Relaxed point defects in Hf2GeN (P63/mmc)

Each is one defect in a periodic cell, named by the atoms that it adds and removes. Nearby atoms may have rearranged, and its site needn't be the most stable one. Unless it was free, the lattice is the bulk crystal's, which may come from another functional.

One interstitial N atom (Ge18Hf36N19), relaxed in r2SCAN with the lattice free:
73
Lattice="4.8937 8.4761 0 4.8937 -8.4761 0 0 0 -13.2433" pbc="T T T"
Hf 4.886 -4.709 -12.034
Hf 3.26 -1.893 -12.034
Hf 6.522 -1.887 -11.975
Hf 1.629 0.938 -12.028
Hf 4.896 0.941 -12.034
Hf 8.148 0.941 -12.034
Hf 3.265 3.767 -12.034
Hf 6.522 3.764 -11.987
Hf 4.891 6.583 -12.034
Ge 4.758 -6.519 -9.937
Ge 6.522 -3.852 -9.937
Ge 3.299 -3.748 -9.937
Ge 1.629 -1.099 -9.937
Ge 4.821 -0.905 -9.937
Ge 8.224 -0.905 -9.937
N 1.629 0.938 -9.937
Ge 6.522 1.836 -9.937
Ge 3.393 1.957 -9.937
Ge 4.853 4.728 -9.937
Hf 6.522 -1.887 -7.898
Hf 6.522 3.764 -7.886
Hf 4.886 -4.709 -7.84
Hf 3.26 -1.893 -7.84
Hf 1.629 0.938 -7.845
Hf 4.896 0.941 -7.84
Hf 8.148 0.941 -7.84
Hf 3.265 3.767 -7.84
Hf 4.891 6.583 -7.84
N 4.902 -2.823 -6.611
N 8.143 -2.823 -6.611
N 0.009 0.003 -6.59
N 3.249 0.003 -6.59
N 6.522 -0.016 -6.611
N 1.629 2.809 -6.59
N 4.897 2.825 -6.611
N 8.148 2.825 -6.611
N 6.522 5.641 -6.611
Hf 4.882 -6.591 -5.354
Hf 3.255 -3.774 -5.372
Hf 6.522 -3.769 -5.383
Hf 1.629 -0.956 -5.354
Hf 4.892 -0.946 -5.383
Hf 8.153 -0.946 -5.383
Hf 3.269 1.885 -5.354
Hf 6.522 1.886 -5.372
Hf 4.897 4.702 -5.372
Ge 4.893 -4.684 -3.315
Ge 3.286 -1.9 -3.315
Ge 6.522 -1.887 -3.315
Ge 1.629 0.938 -3.315
Ge 4.915 0.922 -3.315
Ge 8.13 0.922 -3.315
Ge 3.258 3.792 -3.315
Ge 6.522 3.764 -3.315
Ge 4.866 6.577 -3.315
Hf 4.882 -6.591 -1.277
Hf 3.255 -3.774 -1.258
Hf 1.629 -0.956 -1.277
Hf 3.269 1.885 -1.277
Hf 6.522 1.886 -1.258
Hf 4.897 4.702 -1.258
Hf 6.522 -3.769 -1.248
Hf 4.892 -0.946 -1.248
Hf 8.153 -0.946 -1.248
N 4.902 -2.823 -0.019
N 8.143 -2.823 -0.019
N 0.009 0.003 -0.04
N 3.249 0.003 -0.04
N 6.522 -0.016 -0.019
N 1.629 2.809 -0.04
N 4.897 2.825 -0.02
N 8.148 2.825 -0.02
N 6.522 5.641 -0.02
